Relaxed surfaces of In18Sb6S35Ge (Pm)

Miller indices refer to the conventional cell with roughly a = 10.6 Å, b = 11.5 Å, c = 12.5 Å, beta = 115.2°. A slab's termination, or an adsorbate's site, needn't be the most stable one. Unless it was free, the lattice is the bulk crystal's, which may come from another functional.

A (101) slab (2 Ge, 36 In, 70 S and 12 Sb atoms, net moment 2 μB), relaxed in r2SCAN with the first 57 atoms held:
120
Lattice="11.6138 0 0 0 19.7303 0 0 0 28.5741" pbc="T T F"
In 0 16.765 11.532
In 1.943 13.422 11.552
In 9.67 13.422 11.552
In 3.854 16.79 11.572
In 7.76 16.79 11.572
In 5.807 13.473 11.654
In 5.807 7.264 12.242
In 1.861 7.233 12.35
In 9.752 7.233 12.35
In 0 10.682 12.682
In 3.87 10.678 12.714
In 7.744 10.678 12.714
In 3.871 3.363 12.802
In 7.743 3.363 12.802
In 0 3.342 12.873
S 5.807 5.008 13.235
S 0 14.926 13.317
S 3.924 14.881 13.302
S 7.69 14.881 13.302
S 5.807 1.65 13.377
S 1.97 1.652 13.403
S 9.644 1.652 13.403
S 1.946 4.977 13.378
S 9.668 4.977 13.378
S 3.855 8.323 13.485
S 7.759 8.323 13.485
S 2.01 17.784 13.527
S 9.604 17.784 13.527
S 0 8.398 13.635
S 5.807 17.812 13.642
S 1.93 11.902 13.705
S 9.684 11.902 13.705
S 5.807 11.836 13.768
Sb 5.807 15.73 15.047
Sb 1.929 15.788 14.995
Sb 9.685 15.788 14.995
Sb 3.879 19.233 15.12
Sb 7.735 19.233 15.12
Sb 0 19.306 15.116
S 3.867 17.104 16.446
S 7.747 17.104 16.446
Ge 0 17.079 16.621
S 1.942 6.835 16.703
S 9.672 6.835 16.703
S 5.807 6.873 16.725
S 3.859 13.622 16.726
S 7.755 13.622 16.726
S 1.873 0.189 16.81
S 5.807 0.239 16.799
S 9.741 0.189 16.81
S 0 13.619 16.783
S 0 3.324 16.925
S 0 10.25 16.894
S 3.872 10.248 16.855
S 7.742 10.248 16.855
S 3.898 3.324 16.966
S 7.716 3.324 16.966
S 1.96 6.764 6.996
S 9.654 6.764 6.996
Sb 0 7.828 8.217
Sb 2.134 4.877 8.621
Sb 9.48 4.877 8.621
Sb 3.742 8.208 8.821
Sb 7.872 8.208 8.821
S 4.04 5.977 9.75
S 7.574 5.977 9.75
Ge 0 5.841 10.114
S 1.927 8.821 10.34
S 9.686 8.821 10.34
S 1.939 15.619 10.332
S 9.674 15.619 10.332
S 0 2.706 10.413
S 3.828 2.669 10.352
S 7.786 2.669 10.352
S 5.807 8.873 10.357
S 5.807 15.653 10.366
S 3.881 19.031 10.469
S 7.733 19.031 10.469
S 0 19.057 10.498
S 0 12.083 10.572
S 3.902 12.103 10.609
S 7.712 12.103 10.609
In 1.958 0.937 10.994
In 5.807 0.94 10.959
In 9.656 0.937 10.994
In 1.951 11.87 17.391
In 5.807 11.854 17.397
In 9.662 11.87 17.391
In 0 7.877 17.803
In 5.807 4.699 18.029
In 3.966 7.982 17.955
In 7.647 7.982 17.955
In 1.804 4.743 18.137
In 9.81 4.743 18.137
In 5.807 18.274 18.683
In 1.896 18.24 18.816
In 9.718 18.24 18.816
In 0 1.949 19.051
In 3.873 2.001 19.081
In 7.741 2.001 19.081
In 3.871 14.275 19.174
In 7.743 14.275 19.174
In 0 14.2 19.25
S 5.807 15.988 19.53
S 0 6.138 19.579
S 3.873 6.169 19.742
S 7.741 6.169 19.742
S 5.807 9.058 19.745
S 1.937 15.93 19.664
S 9.677 15.93 19.664
S 1.958 12.582 19.807
S 9.655 12.582 19.807
S 5.807 12.657 19.788
S 3.87 19.36 19.886
S 7.744 19.36 19.886
S 0 19.376 20.022
S 1.922 3.075 20.148
S 9.692 3.075 20.148
S 5.807 3.124 20.16
Sb 5.807 7.04 21.023

A (101) slab (2 Ge, 36 In, 70 S and 12 Sb atoms), relaxed in r2SCAN with the first 54 atoms held:
120
Lattice="11.6138 0 0 0 19.7303 0 0 0 28.7378" pbc="T T F"
S 5.807 13.8 11.647
S 3.924 3.942 11.713
S 7.69 3.942 11.713
S 0 3.987 11.728
S 1.97 10.444 11.814
S 5.807 10.442 11.788
S 9.644 10.444 11.814
S 1.946 13.769 11.789
S 9.668 13.769 11.789
S 2.01 6.846 11.938
S 9.604 6.846 11.938
S 3.855 17.114 11.896
S 7.759 17.114 11.896
S 0 17.189 12.046
S 1.93 0.964 12.116
S 9.684 0.964 12.116
S 5.807 6.873 12.054
S 5.807 0.897 12.179
Sb 1.929 4.85 13.407
Sb 9.685 4.85 13.407
Sb 5.807 4.791 13.458
Sb 3.879 8.295 13.532
Sb 7.735 8.295 13.532
Sb 0 8.368 13.527
S 3.867 6.166 14.857
S 7.747 6.166 14.857
Ge 0 6.141 15.032
S 3.859 2.684 15.137
S 7.755 2.684 15.137
S 1.942 15.627 15.114
S 9.672 15.627 15.114
S 5.807 15.665 15.137
S 0 2.681 15.194
S 1.873 8.981 15.221
S 5.807 9.031 15.211
S 9.741 8.981 15.221
S 0 12.116 15.336
S 0 19.042 15.306
S 3.872 19.04 15.267
S 7.742 19.04 15.267
S 3.898 12.116 15.377
S 7.716 12.116 15.377
In 1.942 0.945 15.725
In 9.672 0.945 15.725
In 5.807 0.952 15.682
In 1.943 13.422 16.32
In 9.67 13.422 16.32
In 0 16.765 16.3
In 3.854 16.79 16.341
In 7.76 16.79 16.341
In 5.807 13.473 16.422
In 5.807 7.264 17.01
In 1.861 7.233 17.119
In 9.752 7.233 17.119
Sb 0 16.398 7.151
S 1.927 17.061 8.514
S 9.686 17.061 8.514
S 5.807 4.65 8.686
S 3.809 11.385 8.741
S 7.804 11.385 8.741
S 0 12.212 8.72
S 1.887 4.715 8.762
S 9.727 4.715 8.762
S 3.962 7.982 8.856
S 7.652 7.982 8.856
S 0 8.341 8.897
Ge 0 14.405 8.936
S 0 1.106 8.998
S 3.896 1.125 9.053
S 7.717 1.125 9.053
In 5.807 9.765 9.354
In 2.159 9.565 9.494
In 9.455 9.565 9.494
In 1.929 2.48 9.96
In 9.684 2.48 9.96
In 3.889 5.753 9.953
In 7.725 5.753 9.953
In 0 5.923 10.033
In 5.807 2.536 10.087
In 5.807 16.073 10.563
In 1.826 16.026 10.766
In 9.788 16.026 10.766
In 0 19.481 11.128
In 3.878 12.176 11.158
In 7.736 12.176 11.158
In 3.859 19.48 11.174
In 7.755 19.48 11.174
In 0 12.124 11.28
In 0 10.69 17.433
In 3.804 3.382 17.55
In 7.81 3.382 17.55
In 3.868 10.674 17.456
In 7.745 10.674 17.456
In 0 3.353 17.622
S 5.807 4.955 17.993
S 0 14.895 18.05
S 5.807 1.559 18.157
S 1.958 1.666 18.178
S 9.656 1.666 18.178
S 1.936 5.007 18.206
S 9.677 5.007 18.206
S 3.933 15.011 18.232
S 7.681 15.011 18.232
S 1.98 17.848 18.226
S 9.634 17.848 18.226
S 3.869 8.332 18.268
S 7.745 8.332 18.268
S 0 8.43 18.425
S 1.945 11.92 18.451
S 5.807 11.891 18.49
S 9.669 11.92 18.451
S 5.807 17.978 18.628
Sb 2.028 15.901 19.591
Sb 9.586 15.901 19.591
Sb 4.088 19.389 19.97
Sb 7.526 19.389 19.97
Sb 5.807 16.027 20.268
S 3.828 17.24 21.329
S 7.785 17.24 21.329
S 5.807 0.443 21.551

A (111) slab (2 Ge, 36 In, 70 S and 12 Sb atoms, net moment 2 μB), relaxed in r2SCAN with the first 61 atoms held:
120
Lattice="15.8931 0 0 -4.9786 16.4364 0 0 0 28.8227" pbc="T T F"
S 1.849 9.552 11.747
S 5.619 15.028 11.686
In 9.334 0.796 11.794
Sb 3.112 3.685 12.089
In 13.146 2.958 12.221
S 1.895 6.143 12.384
S 9.7 6.095 12.489
S 11.567 8.847 12.479
S 7.631 3.151 12.579
S -0.149 3.321 12.626
S 13.835 0.538 12.746
In 3.918 13.51 12.745
In 0.53 12.471 12.803
S -0.614 14.695 12.774
S 5.001 11.223 12.856
In 12.286 6.406 12.97
Sb 6.429 5.688 13.079
In 0.115 8.606 13.406
S 2.624 16.174 13.36
S 4.756 7.683 13.626
S -1.115 10.821 13.639
S 8.456 13.19 13.561
In 7.169 15.394 13.68
Sb 5.998 1.838 13.906
In 0.098 1.077 14.04
S 4.731 4.26 14.248
S -1.482 6.958 14.347
S 12.579 4.183 14.381
S 10.569 1.2 14.509
S 2.698 1.43 14.497
S 2.206 12.822 14.627
S -4.209 15.096 14.604
S 7.791 9.371 14.689
In 3.343 10.598 14.689
In 6.729 11.704 14.689
In -0.738 4.527 14.767
Sb 9.306 3.865 14.938
In 3.059 6.689 15.205
S 5.472 14.229 15.231
S 1.721 8.848 15.358
S 11.268 11.276 15.398
S 7.599 5.734 15.525
In 10.023 13.498 15.556
Sb 3.839 16.402 15.759
In -2.077 15.644 15.933
S 1.413 5.073 16.076
S -0.501 2.313 16.201
Ge 7.472 2.409 16.258
S 8.334 15.847 16.433
S 0.515 16.007 16.4
S 10.656 7.468 16.525
In 6.174 8.718 16.549
In 9.565 9.76 16.455
S 4.978 10.902 16.543
S -1.394 13.229 16.498
In 2.092 2.648 16.626
Sb 12.098 1.923 16.804
S 8.224 12.401 17.039
In 5.882 4.777 17.195
S 4.574 6.953 17.233
S 10.336 3.917 17.323
S 5.55 6.49 7.376
S 4.778 2.451 7.826
In 4.033 4.861 8.4
In 7.48 6.564 8.872
S 2.266 6.884 8.856
S 10.046 6.958 8.859
S 8.211 4.154 9.09
S -0.809 15.083 9.088
In 3.244 1.007 9.364
S 2.064 3.579 9.537
Sb 0.868 10.258 9.464
In 6.556 2.459 9.684
S 7.77 0.292 9.788
S -1.05 11.556 10.058
Sb 0.623 5.647 10.173
In 10.371 4.805 10.396
S 1.303 0.248 10.65
S 7.144 8.236 10.691
Ge -0.28 8.282 10.722
S 12.927 5.205 10.819
In 0.977 15.31 10.831
S 11.027 2.369 10.868
S 4.843 5.145 10.901
S 2.173 13.075 10.951
In -2.514 14.548 11.011
In 9.583 8.116 11.055
Sb 3.736 7.506 11.18
S 4.747 1.746 11.306
S 11.759 12.761 11.332
In -2.831 10.806 11.805
In -2.897 11.295 17.217
S -1.571 9.333 17.661
Sb 6.568 14.475 17.73
In 0.643 13.955 17.812
S 10.351 0.447 17.894
S 2.259 0.448 18.063
S 4.117 3.264 18.082
In 12.706 7.566 18.061
S 13.822 5.383 18.184
S 3.081 13.906 18.164
S 11.06 14.018 18.226
S 7.902 9.106 18.352
In 4.798 0.796 18.544
In 9.174 6.951 18.516
Sb 9.789 16.248 18.553
In 8.46 3.127 18.932
S 11.171 10.638 18.897
S 7.372 5.367 19.218
S 13.043 2.036 19.284
Sb 9.57 12.389 19.26
In 11.904 4.558 19.434
S 6.889 1.478 19.905
S 8.061 15.121 19.869
S 0.16 15.043 20.035
In 2.715 15.524 20.011
S 11.111 6.921 20.067
In 11.062 0.891 20.389
S 10.198 3.237 20.831
S 4.765 15.558 21.39

A (011) slab (2 Ge, 36 In, 70 S and 12 Sb atoms, net moment 2 μB), relaxed in r2SCAN with the first 44 atoms held:
120
Lattice="10.8494 0 0 5.1391 16.3869 0 0 0 30.6192" pbc="T T F"
In 4.362 4.283 11.789
S 12.089 11.735 12.534
S 9.488 14.408 12.609
In 12.329 5.174 13.648
In 11.242 16.15 13.577
In 9.608 2.427 13.654
S 9.285 10.428 13.846
S 15.091 15.827 13.805
S 1.296 2.166 13.915
S 9.836 4.951 13.87
S 12.835 7.638 13.943
S 4.388 10.362 13.913
S 6.502 13.124 13.889
Sb 6.719 15.87 13.876
S 7.181 2.054 14.028
S 6.745 7.532 13.989
Sb 14.85 12.992 14.003
S 3.973 4.562 14.244
In 6.874 10.063 14.213
In 10.363 12.728 14.281
In 4.384 7.01 14.535
S 12.102 14.439 15.256
S 4.385 0.725 15.363
In 6.102 2.515 16.317
In 9.612 5.124 16.406
In 12.348 7.833 16.453
Sb 1.58 2.217 16.598
S 9.951 2.289 16.641
S 9.818 7.662 16.626
S 12.835 10.344 16.636
S 9.393 13.096 16.639
S 7.159 4.821 16.736
S 12.173 4.974 16.656
S 6.745 10.299 16.743
S 4.435 13.165 16.674
Ge 6.626 15.774 16.707
Sb 14.788 15.714 16.768
S 4.063 7.301 16.988
In 6.963 12.81 17.046
In 10.423 15.44 17.043
In 4.384 9.756 17.268
S 6.963 0.844 18.036
S 4.349 3.491 18.054
In 6.072 5.276 19.022
S 10.006 9.166 7.011
S 8.178 6.047 7.955
S 15.037 15.732 8.139
S 12.391 12.979 8.321
S 4.322 10.405 8.415
In 11.308 10.765 8.359
S 6.531 13.244 8.376
S 2.339 1.721 8.459
S 6.964 1.837 8.546
Sb 6.808 10.197 8.51
In 14.863 13.188 8.656
In 6.846 15.706 8.722
Sb 4.06 6.889 8.769
S 4.552 4.489 8.88
Ge 6.654 7.522 8.925
S 9.481 15.121 8.861
In 10.015 7.762 8.997
In 7.013 4.217 9.26
In 4.698 1.08 9.374
In 8.718 0.526 9.941
S 12.21 9.002 9.873
S 9.488 11.575 9.958
In 10.908 13.662 10.567
In 1.627 2.169 10.906
S 9.901 2.414 11.034
S 6.557 10.307 11.039
Sb 3.972 10.179 11.125
Sb 6.801 13.173 11.14
S 1.911 4.692 11.195
S 4.18 7.432 11.188
S 4.299 12.937 11.209
S 6.215 15.797 11.183
S 9.53 7.615 11.395
S 12.52 15.476 11.421
In 6.953 7.173 11.505
S 4.123 1.738 11.699
S 6.888 4.612 11.696
In 10.531 9.982 11.675
S 12.596 13.292 19.037
In 9.582 7.913 19.085
S 9.702 10.468 19.147
In 12.229 10.758 19.097
S 9.068 16.11 19.177
S 1.367 2.368 19.347
S 15.505 15.954 19.334
Sb 9.703 2.055 19.389
Sb 1.874 5.04 19.506
S 10.006 5.069 19.571
S 12.105 7.803 19.579
S 6.624 12.797 19.648
S 7.204 7.573 19.653
S 3.859 10.292 19.717
In 5.425 1.734 19.893
In 4.122 12.773 19.97
S 4.232 6.196 20.562
S 7.04 3.636 20.675
In 7.877 14.645 20.754
In 11.906 14.137 21.282
In 9.379 10.93 21.579
S 7.123 0.111 21.679
In 14.777 15.941 21.81
In 1.738 1.959 21.88
Sb 12.281 8.17 22.05
S 12.322 4.798 22.138
Sb 9.856 4.963 22.055
In 7.161 7.897 22.132
S 11.848 10.563 22.051
S 9.658 13.395 22.087
S 10.089 2.067 22.17
S 4.178 2.326 22.202
In 5.252 4.629 22.179
S 14.255 13.518 22.275
S 9.961 7.495 22.507
S 6.577 15.87 22.453
S 7.396 10.215 22.755
S 6.463 6.153 23.669

A (100) slab (2 Ge, 36 In, 70 S and 12 Sb atoms, net moment 4 μB), relaxed in r2SCAN with the first 60 atoms held:
120
Lattice="11.6138 0 0 0 12.6515 0 0 0 32.978" pbc="T T F"
S 3.855 1.705 11.888
S 7.759 1.705 11.888
S 0 1.845 11.98
S 3.859 7.915 12.027
S 7.755 7.915 12.027
S 0 7.941 12.078
S 5.807 11.365 13.338
In 1.942 6.707 13.409
In 5.807 6.692 13.369
In 9.672 6.707 13.409
S 1.946 11.409 13.476
S 9.668 11.409 13.476
S 3.872 5.063 13.834
S 7.742 5.063 13.834
In 3.871 9.725 13.789
In 7.743 9.725 13.789
S 0 5.084 13.867
In 0 9.742 13.862
S 5.807 8.533 15.148
S 1.97 8.547 15.169
S 9.644 8.547 15.169
S 1.942 2.036 15.418
S 9.672 2.036 15.418
S 5.807 2.08 15.418
In 0 3.615 15.871
In 3.854 3.657 15.894
In 7.76 3.657 15.894
S 2.01 5.499 17.084
S 9.604 5.499 17.084
S 5.807 5.581 17.17
S 0 11.763 17.374
S 3.898 11.784 17.409
S 7.716 11.784 17.409
In 1.943 0.735 17.568
In 9.67 0.735 17.568
In 5.807 0.83 17.631
Sb 0 7.614 17.693
Sb 3.879 7.553 17.734
Sb 7.735 7.553 17.734
S 0 2.922 18.339
S 3.924 2.876 18.349
S 7.69 2.876 18.349
S 1.873 8.994 18.85
S 5.807 9.033 18.815
S 9.741 8.994 18.85
Sb 1.929 4.511 19.357
Sb 5.807 4.487 19.431
Sb 9.685 4.511 19.357
S 3.867 6.378 19.949
S 7.747 6.378 19.949
In 0 11.586 19.922
In 3.87 11.598 19.952
In 7.744 11.598 19.952
Ge 0 6.444 20.113
S 1.93 0.503 20.193
S 9.684 0.503 20.193
S 5.807 0.477 20.281
In 5.807 8.41 21.259
In 1.861 8.437 21.368
In 9.752 8.437 21.368
S 1.973 10.102 6.901
S 5.807 10.109 6.947
S 9.641 10.102 6.901
S 0 3.658 7.603
S 3.86 3.661 7.569
S 7.754 3.661 7.569
S 0 7.16 7.737
Sb 0 11.883 7.658
Sb 3.859 11.899 7.718
Sb 7.755 11.899 7.718
S 3.866 7.145 7.793
S 7.748 7.145 7.793
In 1.926 5.373 8.031
In 5.807 5.35 8.04
In 9.688 5.373 8.031
S 1.93 0.639 8.992
S 9.684 0.639 8.992
S 5.807 0.66 8.967
Sb 1.924 8.887 9.005
Sb 5.807 8.86 9.036
Sb 9.69 8.887 9.005
S 3.881 10.536 9.808
S 7.733 10.536 9.808
In 3.856 3.34 10.059
In 7.758 3.34 10.059
In 0 3.408 10.096
Ge 0 10.711 10.061
S 1.953 4.914 10.554
S 5.807 4.852 10.552
S 9.661 4.914 10.554
In 5.807 0.211 11.402
In 1.855 0.205 11.471
In 9.759 0.205 11.471
S 3.852 9.982 21.842
S 7.761 9.982 21.842
S 0 3.632 21.91
S 3.849 3.573 21.885
S 7.765 3.573 21.885
S 0 10.108 21.928
In 1.934 2.388 23.24
In 5.807 2.364 23.207
In 9.68 2.388 23.24
S 5.807 6.939 23.197
S 1.949 7.001 23.366
S 9.665 7.001 23.366
S 3.868 0.733 23.579
S 7.746 0.733 23.579
S 0 0.761 23.559
In 0 5.307 23.824
In 3.863 5.291 23.756
In 7.751 5.291 23.756
In 0 11.22 24.612
In 3.873 11.169 24.569
In 7.741 11.169 24.569
S 5.807 4.122 25.03
S 1.943 4.109 25.079
S 9.671 4.109 25.079
S 5.807 10.11 25.464
S 1.934 10.203 25.557
S 9.68 10.203 25.557
